Relaxed structures from a DFT study of the ligand transfer F* + HBr → Br* + HF, which hands Br to a top Zn atom (originally bonded to 5 F) on ZnF2(110)

They can include metastable forms and reference structures, such as a clean host or a free molecule. Learned potentials proposed many of the starting structures, and made any amorphous part.

A slab (BrF95Zn48), relaxed in r2SCAN+rVV10 with the first 40 atoms held:
144
Lattice="13.2354 0 0 6.6177 12.4841 0 0 0 30" pbc="T T F"
F 0.038 0 6
F 6.654 0 6
F 6.655 3.121 6
F 13.273 3.121 6
F 6.655 6.242 6
F 13.272 6.242 6
F 6.656 9.364 6
F 13.272 9.363 6
F 4.474 1.561 6.997
F 11.092 1.561 6.997
F 4.474 4.682 6.997
F 11.091 4.682 6.997
F 4.474 7.803 6.997
F 11.091 7.803 6.997
F 11.091 10.924 6.997
F 17.709 10.924 6.997
Zn 6.56 1.561 7.133
Zn 13.178 1.561 7.133
Zn 6.56 4.682 7.133
Zn 13.178 4.682 7.133
Zn 6.56 7.803 7.133
Zn 13.178 7.803 7.133
Zn 6.56 10.924 7.133
Zn 13.178 10.924 7.133
F 2.024 1.561 7.246
F 8.642 1.561 7.245
F 8.642 4.682 7.246
F 15.259 4.682 7.246
F 8.642 7.803 7.246
F 15.259 7.803 7.245
F 8.642 10.924 7.246
F 15.259 10.924 7.246
Zn 3.267 0 7.312
Zn 9.885 0 7.311
Zn 3.267 3.121 7.311
Zn 9.884 3.121 7.311
Zn 9.884 6.242 7.312
Zn 16.502 6.242 7.311
Zn 9.884 9.363 7.312
Zn 16.502 9.363 7.311
F 13.108 0.001 8.559
F 6.49 3.122 8.559
F 13.104 3.125 8.559
F 6.483 6.243 8.557
F 13.097 6.244 8.562
F 6.484 9.363 8.558
F 13.097 9.365 8.562
F 13.104 12.482 8.56
F 3.337 3.123 9.264
F 9.971 3.13 9.264
F 3.339 6.243 9.266
F 9.946 6.257 9.281
F 9.944 9.351 9.282
F 16.574 9.363 9.266
F 9.975 12.476 9.264
F 16.571 12.482 9.265
F 1.304 1.562 10.497
Zn 3.294 1.562 10.55
F 7.92 1.56 10.499
Zn 9.91 1.56 10.549
F 7.918 4.695 10.53
F 14.527 4.704 10.536
F 7.9 7.803 10.549
F 14.522 7.803 10.536
F 7.919 10.913 10.531
F 14.527 10.904 10.536
Zn 6.596 0.002 10.563
Zn 13.213 0.003 10.564
F 5.278 1.561 10.617
F 11.894 1.563 10.612
Zn 6.596 3.122 10.565
Zn 13.214 3.121 10.561
Zn 3.277 4.682 10.561
F 5.26 4.66 10.584
Zn 9.909 4.689 10.566
F 11.897 4.672 10.613
Zn 6.563 6.236 10.553
Zn 13.181 6.249 10.572
F 5.259 7.804 10.59
Zn 9.878 7.804 10.625
F 11.872 7.804 10.595
Zn 16.509 7.804 10.556
Zn 6.567 9.372 10.553
Zn 13.182 9.359 10.572
Zn 9.91 10.918 10.569
F 11.898 10.934 10.616
Zn 16.514 10.923 10.562
F 18.496 10.948 10.582
F 3.249 0.015 11.845
F 9.867 3.109 11.844
F 9.874 0 11.856
F 3.257 3.122 11.857
F 9.981 6.213 11.901
F 16.513 6.245 11.861
F 9.982 9.393 11.904
F 16.511 9.36 11.861
F 6.477 6.182 12.545
F 6.482 9.423 12.544
F 0.017 0.016 12.571
F 6.649 0.001 12.569
F 6.628 3.11 12.571
F 13.276 3.12 12.565
F 13.169 6.298 12.597
F 13.171 9.309 12.597
F 8.56 7.803 13.439
Zn 3.351 0.03 13.796
Zn 3.286 3.129 13.812
Zn 9.961 3.095 13.796
Zn 3.317 6.237 13.813
Zn 16.552 9.372 13.813
Zn 16.531 12.479 13.812
Zn 9.75 6.209 13.865
Zn 6.597 7.802 13.914
Zn 9.749 9.4 13.868
F 11.168 1.532 13.955
F 4.552 1.596 13.956
Zn 6.63 1.566 14.009
Zn 13.248 1.556 14.006
F 8.662 4.597 13.98
Zn 6.591 4.667 14.005
F 11.141 4.664 13.975
Zn 13.207 4.677 13.985
F 15.302 4.682 13.961
Zn 13.307 7.804 14.04
F 15.349 7.804 13.988
Zn 6.595 10.939 14.004
F 11.143 10.944 13.979
Zn 13.211 10.932 13.988
F 15.307 10.93 13.968
F 8.663 11.012 13.978
F 2.091 1.561 14.074
F 8.708 1.559 14.065
F 4.522 4.688 14.079
F 4.55 7.803 14.058
F 17.763 10.916 14.07
F 6.581 0.003 15.139
F 13.202 3.122 15.135
F 13.392 6.22 15.143
F 6.787 6.264 15.087
F 6.793 9.341 15.085
F 13.39 9.388 15.143
F 13.187 0.003 15.154
F 6.571 3.12 15.156
Br 10.819 7.804 15.312
